Relaxed point defects in LiInZn2Te4 (P2221)

Each is one defect in a periodic cell, named by the atoms that it adds and removes. Nearby atoms may have rearranged, and its site needn't be the most stable one. Unless it was free, the lattice is the bulk crystal's, which may come from another functional.

Sb in place of one Te atom (In8Li8SbTe31Zn16, charge +1), relaxed in r2SCAN+rVV10:
64
Lattice="12.4381 0 0 0 -12.4877 0 6.219 0 -12.3878" pbc="T T T"
Te 17.178 -9.214 -12.329
Te 7.699 -6.057 -12.301
Te 7.563 -0.265 -12.325
Li 12.351 -10.801 -10.984
Li 6.263 -10.882 -10.877
Zn 15.526 -7.755 -10.855
Zn 9.169 -7.707 -10.83
Zn 12.426 -4.796 -10.845
In 15.443 -1.624 -10.808
Zn 6.111 -4.645 -10.743
In 9.31 -1.756 -10.719
Te 10.946 -12.407 -9.379
Te 13.866 -9.228 -9.399
Te 4.689 -12.438 -9.335
Te 7.7 -9.26 -9.287
Te 10.865 -6.302 -9.329
Te 17.076 -6.275 -9.292
Te 13.881 -3.305 -9.214
Te 7.685 -3.304 -9.108
In 15.481 -10.844 -7.756
Zn 12.418 -7.755 -7.752
Li 6.192 -1.523 -7.778
Li 12.42 -1.542 -7.785
In 9.371 -10.84 -7.674
Zn 6.2 -7.742 -7.734
Zn 9.358 -4.817 -7.72
Zn 15.52 -4.802 -7.747
Te 4.726 -3.264 -6.356
Te 10.981 -3.274 -6.285
Te 4.681 -9.218 -6.158
Te 7.792 -6.291 -6.195
Te 13.975 -6.294 -6.179
Te 7.711 -0.012 -6.174
Te 13.862 -12.448 -6.133
Te 11.031 -9.237 -6.073
Zn 6.315 -4.646 -4.757
Li 6.195 -10.858 -4.676
Zn 3.243 -7.608 -4.651
Zn 12.431 -4.779 -4.665
In 3.065 -1.736 -4.735
In 9.42 -1.618 -4.656
Zn 9.356 -7.767 -4.641
Li 12.683 -10.712 -4.427
Te 7.72 -9.247 -3.18
Te 4.759 -6.053 -3.165
Te 4.846 -0.197 -3.229
Te 11.037 -12.413 -3.105
Te 10.936 -6.294 -3.096
Te 7.831 -3.294 -3.085
Te 13.922 -3.306 -3.07
Te 2.072 -9.01 -2.597
Zn 6.21 -7.702 -1.689
Li 6.294 -1.732 -1.586
Li 12.323 -1.733 -1.632
In 9.342 -10.842 -1.544
Zn 9.34 -4.835 -1.539
Zn 3.122 -4.709 -1.536
Zn 12.459 -7.632 -1.418
In 3.352 -11.489 -1.285
Sb 4.148 -8.938 -0.504
Te 7.622 -12.471 -0.053
Te 7.72 -6.304 -0.026
Te 4.735 -3.259 -0.021
Te 10.841 -3.256 -0.019

Sb in place of one Te atom (In8Li8SbTe31Zn16, atomic moments summing to 0.5 μB), loosely relaxed in r2SCAN+rVV10:
64
Lattice="12.4381 0 0 0 -12.4877 0 6.219 0 -12.3878" pbc="T T T"
Te 10.957 -9.191 -12.337
Li 12.439 -10.862 -10.855
In 9.288 -1.604 -10.851
Li 6.136 -10.775 -10.849
Zn 9.359 -7.713 -10.84
Zn 15.546 -7.717 -10.828
Zn 6.256 -4.762 -10.816
Zn 12.441 -4.746 -10.835
In 15.547 -1.642 -10.837
Te 7.743 -9.234 -9.366
Te 4.787 -12.483 -9.326
Te 10.975 -12.48 -9.299
Te 13.951 -9.23 -9.344
Te 4.686 -6.243 -9.287
Te 10.915 -6.241 -9.281
Te 7.756 -3.302 -9.221
Te 13.95 -3.281 -9.233
Zn 6.234 -7.743 -7.755
Li 6.232 -1.646 -7.784
Li 12.437 -1.624 -7.772
In 9.345 -10.857 -7.729
In 15.581 -10.847 -7.741
Zn 12.461 -7.731 -7.738
Zn 9.357 -4.767 -7.723
Zn 15.572 -4.746 -7.728
Te 7.775 -6.253 -6.2
Te 13.997 -6.224 -6.191
Te 10.955 -3.251 -6.239
Te 4.735 -3.246 -6.235
Te 7.652 -0.005 -6.214
Te 13.93 -0.025 -6.221
Te 4.732 -9.198 -6.144
Te 10.948 -9.2 -6.146
Li 12.5 -10.829 -4.693
Zn 6.236 -4.746 -4.656
In 9.307 -1.629 -4.664
Li 6.205 -10.86 -4.648
Zn 3.119 -7.709 -4.64
Zn 9.335 -7.727 -4.644
Zn 12.453 -4.728 -4.635
In 3.148 -1.603 -4.611
Te 10.955 -12.42 -3.179
Te 7.713 -9.213 -3.16
Te 13.966 -9.202 -3.152
Te 4.681 -6.217 -3.102
Te 10.894 -6.22 -3.109
Te 4.728 -12.417 -3.044
Te 7.725 -3.272 -3.045
Te 1.526 -3.245 -3.017
Li 12.195 -1.72 -1.691
In 9.32 -10.841 -1.551
Zn 6.217 -7.726 -1.565
Zn 12.469 -7.703 -1.592
Li 6.196 -1.619 -1.58
Zn 9.318 -4.774 -1.539
Zn 3.145 -4.739 -1.516
In 3.035 -10.835 -1.428
Sb 1.342 -0.152 -0.111
Te 10.933 -9.166 0.001
Te 7.755 -6.252 -0.001
Te 1.565 -6.24 -0.003
Te 10.924 -3.314 -0.023
Te 4.739 -3.248 -0.024
Te 7.682 -0.019 -0.014

Sb in place of one Te atom (In16Li16SbTe63Zn32, charge -1), relaxed in r2SCAN+rVV10:
128
Lattice="-12.4381 0 -12.3878 -12.4381 0 12.3878 0 12.4877 -12.3878" pbc="T T T"
Li -12.448 10.862 -20.161
Te -13.937 9.224 -18.634
Te -17.2 12.464 -18.583
Te -10.986 12.465 -18.585
Zn -12.444 7.726 -17.039
In -15.548 10.845 -17.014
In -9.337 10.84 -17.023
Te -13.991 6.245 -15.487
Te -17.164 9.197 -15.432
Te -10.945 9.199 -15.431
Zn -12.415 4.748 -13.962
Li -18.684 10.866 -13.981
Li -12.449 10.863 -13.967
Li -6.231 10.853 -13.96
Zn -15.544 7.727 -13.933
Zn -9.335 7.7 -13.926
Te -17.112 6.238 -12.387
Te -10.897 6.223 -12.382
Te -20.159 9.228 -12.435
Te -13.927 9.216 -12.443
Te -7.716 9.211 -12.439
Te -17.195 12.436 -12.401
Te -23.426 12.458 -12.435
Te -10.978 12.456 -12.387
Te -4.758 12.455 -12.39
Te -13.934 3.286 -12.341
Li -12.408 1.621 -10.879
Zn -9.253 4.681 -10.919
Zn -12.431 7.715 -10.856
Zn -15.55 4.749 -10.83
Zn -18.668 7.732 -10.848
Zn -6.215 7.703 -10.843
In -15.538 10.84 -10.835
In -9.323 10.829 -10.822
In -3.101 10.84 -10.815
In -21.801 10.866 -10.845
Te -10.948 3.284 -9.355
Te -13.896 0.034 -9.303
Te -17.165 3.259 -9.336
Te -20.208 6.243 -9.291
Te -13.986 6.245 -9.292
Te -7.782 6.255 -9.291
Te -20.142 12.463 -9.26
Te -23.382 9.194 -9.239
Te -17.157 9.199 -9.244
Te -10.945 9.197 -9.237
Te -4.723 9.202 -9.238
In -9.355 1.647 -7.753
Zn -12.432 4.743 -7.756
Zn -6.238 4.767 -7.768
Li -18.657 10.843 -7.754
Li -12.449 10.86 -7.773
Li -6.226 10.86 -7.765
In -15.55 1.634 -7.72
Zn -18.664 4.75 -7.74
Zn -21.774 7.724 -7.731
Zn -15.547 7.724 -7.735
Zn -9.312 7.727 -7.735
Zn -3.111 7.726 -7.734
Te -7.726 3.278 -6.156
Te -23.333 6.234 -6.193
Te -17.112 6.238 -6.193
Te -10.893 6.238 -6.199
Te -4.678 6.231 -6.199
Te -20.157 9.218 -6.244
Te -13.936 9.224 -6.244
Te -7.719 9.229 -6.241
Te -10.985 12.45 -6.2
Te -17.194 12.463 -6.201
Te -20.165 3.284 -6.134
Te -13.938 3.287 -6.144
Li -18.657 1.622 -4.65
Li -12.441 1.626 -4.67
Li -6.222 1.626 -4.678
Zn -12.439 7.724 -4.651
Zn -6.224 7.732 -4.66
Zn -21.798 4.743 -4.601
Zn -15.557 4.744 -4.629
Zn -9.332 4.752 -4.646
Zn -3.116 4.758 -4.638
Zn -18.677 7.716 -4.643
In -15.553 10.843 -4.625
In -9.313 10.861 -4.61
Te -17.174 3.287 -3.152
Te -20.14 0.035 -3.091
Te -13.91 0.027 -3.098
Te -7.686 0.018 -3.105
Te -23.381 3.23 -3.132
Te -10.947 3.263 -3.147
Te -4.727 3.257 -3.147
Te -20.209 6.239 -3.098
Te -13.989 6.25 -3.097
Te -7.769 6.246 -3.1
Te -10.943 9.196 -3.05
Te -17.161 9.192 -3.045
Zn -12.449 4.755 -1.552
Zn -6.22 4.756 -1.557
Li -12.445 10.858 -1.586
In -9.34 1.632 -1.535
In -3.112 1.637 -1.525
In -15.585 1.652 -1.545
Zn -18.752 4.686 -1.488
Zn -15.544 7.728 -1.518
Zn -9.326 7.734 -1.539
In -21.666 1.745 -1.407
Te -13.922 9.233 -0.05
Te -13.95 3.278 0.047
Te -7.723 3.28 0.048
Te -17.115 6.239 -0.024
Te -10.893 6.238 0
Sb -20.019 3.23 0.185
Li -12.439 1.626 1.52
Li -6.214 1.624 1.523
Zn -15.575 4.767 1.542
Zn -12.446 7.729 1.547
Li -18.608 1.532 1.6
Zn -9.34 4.753 1.561
Te -13.906 0.023 3.093
Te -7.685 0.022 3.091
Te -17.162 3.259 3.052
Te -10.948 3.257 3.052
Te -13.993 6.241 3.094
Zn -12.444 4.759 4.643
In -9.338 1.633 4.675
In -15.548 1.656 4.668
Te -13.927 3.283 6.26
Li -12.42 1.624 7.722
Te -13.903 0.024 9.281
